Relaxed crystal structures

Ti2In3 (P4/m), relaxed in PBEsol:
{"group": "P4/m", "cell": {"a": 6.723, "c": 4.258}, "sites": [["Ti", "4j", 0.2003, 0.3818, 0], ["In", "1a", 0, 0, 0], ["In", "1d", 0.5, 0.5, 0.5], ["In", "4k", 0.106, 0.6842, 0.5]]}

Ti5In3 (P4/mmm), relaxed in r2SCAN:
{"group": "P4/mmm", "cell": {"a": 2.918, "c": 17.787}, "sites": [["In", "1a", 0, 0, 0], ["Ti", "2h", 0.5, 0.5, 0.1283], ["Ti", "2g", 0, 0, 0.2481], ["In", "2h", 0.5, 0.5, 0.3757], ["Ti", "1b", 0, 0, 0.5]]}
